Relaxed structures from a DFT study of these cases:
- the reaction Sn(OCH3)3* + CH3OH(g) → Sn(OCH3)4* + H* (on O) at a top Sn atom (originally bonded to 5 O) on bare rutile SnO2(110)
- the reaction Sn(OCH3)4* + 4 H* (on O) → Sn vacancy holding 4 H + Sn(OCH3)4(g) at a top Sn atom (originally bonded to 5 O) on bare rutile SnO2(110)
- the reaction Sn* + 4 CH3OH(g) → Sn vacancy holding 4 H + Sn(OCH3)4(g) at a top Sn atom (originally bonded to 5 O) on bare rutile SnO2(110)
- the etch reaction SnO2(s) + 4 CH3OH(g) → Sn(OCH3)4(g) + 2 H2O(g) of bulk SnO2 (P42/mnm)
- a top Sn atom (originally bonded to 5 O) carrying 3 OCH3 (the surface has 3 H on its O atoms) on bare rutile SnO2(110)
- a top Sn atom (originally bonded to 5 O) carrying 4 OCH3 (the surface has 4 H on its O atoms) on bare rutile SnO2(110)

They can include metastable forms and reference structures, such as a clean host or a free molecule. Learned potentials proposed many of the starting structures, and made any amorphous part.

A slab (C4H16O100Sn48), relaxed in r2SCAN+rVV10 with the first 72 atoms held:
168
Lattice="11.7086 0 0 4.0184 10.9974 0 0 0 32.5" pbc="T T F"
O 7.163 0.916 6
O 9.784 2.749 6
O 12.405 4.582 6
O 3.318 6.415 6
O 5.939 8.248 6
O 8.56 10.081 6
Sn 5.852 0 7.164
Sn 8.473 1.833 7.164
Sn 11.095 3.666 7.164
Sn 13.716 5.498 7.164
Sn 4.628 7.331 7.164
Sn 7.25 9.164 7.164
O 9.682 0.104 7.285
O 4.644 1.728 7.286
O 12.303 1.937 7.285
O 7.265 3.561 7.286
O 3.216 3.77 7.285
O 9.886 5.394 7.286
O 5.837 5.603 7.285
O 12.507 7.226 7.286
O 8.458 7.436 7.285
O 3.42 9.059 7.286
O 11.079 9.269 7.285
O 6.041 10.892 7.286
Sn 11.706 0 7.57
Sn 2.619 1.833 7.57
Sn 5.24 3.666 7.57
Sn 7.861 5.498 7.57
Sn 10.482 7.331 7.57
Sn 13.104 9.164 7.57
O 7.163 0.916 8.616
O 9.784 2.749 8.616
O 12.405 4.582 8.616
O 3.318 6.415 8.616
O 5.939 8.248 8.616
O 8.56 10.08 8.616
O 11.706 0 9.556
O 2.619 1.833 9.556
O 5.24 3.666 9.556
O 7.861 5.499 9.556
O 10.482 7.332 9.556
O 13.103 9.165 9.556
Sn 7.163 0.916 10.634
Sn 9.784 2.749 10.634
Sn 12.405 4.582 10.634
Sn 3.317 6.415 10.634
Sn 5.939 8.248 10.634
Sn 8.56 10.081 10.634
O 9.226 0.756 10.745
O 5.099 1.077 10.744
O 11.847 2.589 10.745
O 7.72 2.91 10.744
O 2.76 4.421 10.745
O 10.341 4.743 10.744
O 5.381 6.254 10.745
O 12.962 6.576 10.744
O 8.002 8.087 10.745
O 3.875 8.409 10.744
O 10.623 9.92 10.745
O 6.496 10.242 10.744
Sn 1.308 0.916 10.898
Sn 3.929 2.749 10.898
Sn 6.551 4.582 10.898
Sn 9.172 6.415 10.898
Sn 11.793 8.248 10.898
Sn 14.414 10.081 10.898
O 11.706 0 12.166
O 2.619 1.833 12.166
O 5.24 3.666 12.166
O 7.861 5.498 12.166
O 10.482 7.331 12.166
O 13.104 9.164 12.166
O 7.175 0.939 12.714
O 9.817 2.786 12.743
O 12.426 4.589 12.708
O 5.905 8.229 12.736
O 8.533 10.086 12.707
O 3.295 6.405 12.766
Sn 5.853 0.004 13.951
Sn 8.503 1.86 13.978
Sn 7.227 9.15 13.985
O 9.648 0.171 14.145
O 4.684 1.666 14.138
Sn 11.153 3.72 14.067
O 3.2 3.807 14.139
Sn 13.691 5.48 14.113
Sn 4.588 7.312 14.056
O 11.019 9.327 14.112
Sn 11.7 0.005 14.236
Sn 2.61 1.843 14.211
O 12.261 1.972 14.158
O 7.306 3.517 14.187
Sn 5.235 3.66 14.219
O 9.895 5.355 14.155
Sn 7.863 5.515 14.229
O 5.81 5.645 14.193
O 12.542 7.206 14.164
O 8.418 7.495 14.154
O 3.442 9.024 14.206
Sn 13.081 9.177 14.225
O 6.067 10.832 14.173
Sn 10.491 7.323 14.26
O 7.179 0.91 15.305
O 5.95 8.224 15.343
O 8.58 10.077 15.285
O 9.789 2.753 15.353
O 12.38 4.626 15.377
O 3.345 6.381 15.423
O 2.599 1.838 16.219
O 12.96 9.262 16.239
O 11.653 0.045 16.314
O 5.237 3.612 16.254
O 7.897 5.495 16.301
O 10.46 7.331 16.297
H 12.612 5.846 16.952
Sn 7.161 0.897 17.277
Sn 9.74 2.83 17.326
Sn 5.921 8.284 17.347
Sn 8.57 10.079 17.25
O 3.876 8.361 17.416
O 6.539 10.232 17.403
O 5.114 1.035 17.53
Sn 6.556 4.536 17.494
Sn 3.321 6.336 17.498
O 12.984 6.58 17.495
O 7.992 8.141 17.515
Sn 1.345 0.915 17.58
Sn 3.83 2.76 17.64
O 7.694 2.836 17.575
O 5.419 6.284 17.617
Sn 14.334 10.012 17.572
O 9.198 0.835 17.656
O 2.847 4.459 17.735
Sn 9.182 6.402 17.737
Sn 11.742 8.227 17.729
O 10.575 9.987 17.656
O 11.715 2.502 17.757
H 12.167 3.362 17.829
O 10.054 4.62 17.982
O 5.371 3.474 18.823
O 2.629 1.706 18.856
O 10.384 7.408 18.946
O 13.129 9.111 18.863
O 4.031 10.89 18.896
O 7.498 5.628 19.007
O 5.956 8.375 19.48
H 4.389 10.263 19.537
O 3.859 6.531 19.629
H 5.212 3.851 19.771
H 6.666 10.297 19.845
H 7.894 9.006 20.002
Sn 5.905 6.362 20.107
C 6.847 9.275 20.181
H 2.423 5.284 20.476
H 13.754 7.038 20.466
C 2.827 6.289 20.608
O 5.289 4.631 20.979
H 8.695 7.124 21.087
H 6.649 9.191 21.246
H 7.14 3.748 21.416
H 3.24 6.377 21.612
O 6.713 6.939 21.811
C 6.178 3.982 21.888
C 8.124 6.875 21.989
H 5.705 3.049 22.2
H 8.435 5.875 22.311
H 6.353 4.61 22.762
H 8.395 7.59 22.771
